Relaxed point defects in SnMoO4 (I41md)

Each is one defect in a periodic cell, named by the atoms that it adds and removes. Nearby atoms may have rearranged, and its site needn't be the most stable one. Unless it was free, the lattice is the bulk crystal's, which may come from another functional.

One O vacancy (Mo12O47Sn12, net moment 24 μB), relaxed in r2SCAN:
71
Lattice="-6.6394 6.6394 0 9.9591 -9.9591 -9.6165 -26.5577 13.2789 12.822" pbc="T T T"
Mo 6.636 -6.636 -9.602
O 6.644 -7.956 -8.032
O 3.319 -4.577 -7.983
O 1.308 -3.306 -6.437
Mo 3.318 -3.328 -6.382
O -2.038 0.008 -6.398
Sn -0.001 -0.01 -6.389
O 3.315 -4.629 -4.823
Sn -0.002 -3.337 -4.794
O -0.014 -1.291 -4.775
Mo -3.317 -0.012 -4.801
O -4.631 -0.017 -3.229
O -2.006 -0.002 -3.22
Mo 0.001 -0.017 -3.166
Sn -9.958 3.315 -3.193
O -7.922 3.33 -3.185
O -5.363 3.335 -3.186
O -6.641 -1.325 -1.627
O -0.004 -1.266 -1.564
Sn -3.318 0.002 -1.593
O -6.635 1.318 -1.645
O -9.948 2.037 -1.581
O -3.332 2.04 -1.587
Mo -6.642 3.363 -1.583
O -9.961 4.603 -1.587
O -8.675 0.011 0.006
Sn -6.638 0.024 -0.007
O -11.967 3.319 -0.02
Mo -9.961 3.328 0.015
O -7.955 3.33 -0.015
O -5.329 3.329 -0.017
O -11.242 6.628 0.012
O -8.688 6.648 0.035
O -9.957 2.007 1.571
Sn -13.28 3.329 1.613
Sn -6.64 3.334 1.609
O -9.964 4.619 1.6
O -13.272 5.367 1.603
Mo -9.973 6.625 1.619
Mo -16.6 6.651 1.595
O -13.264 7.933 1.611
O -17.928 6.644 3.133
O -15.276 6.646 3.131
Mo -13.282 6.646 3.205
O -11.272 6.635 3.191
O -18.632 9.947 3.221
Sn -16.596 9.899 3.24
O -21.191 9.977 3.236
O -14.559 9.954 3.221
Sn -16.6 3.493 3.322
O -13.283 5.33 4.783
Sn -16.6 6.438 4.801
O -19.912 7.946 4.793
O -13.281 7.952 4.788
O -16.596 8.581 4.837
Mo -19.905 9.958 4.818
O -16.596 11.213 4.824
O -18.599 9.942 6.389
Mo -16.594 9.915 6.41
O -21.228 9.978 6.379
O -24.522 13.228 6.444
O -21.955 13.23 6.441
Sn -19.918 9.954 8.018
O -23.241 11.263 8.002
Mo -23.24 13.277 8.024
O -26.559 14.553 8.04
O -21.205 9.973 9.624
O -24.555 13.273 9.601
Sn -29.884 16.606 9.635
O -26.56 14.622 11.165
O -29.892 17.889 11.239
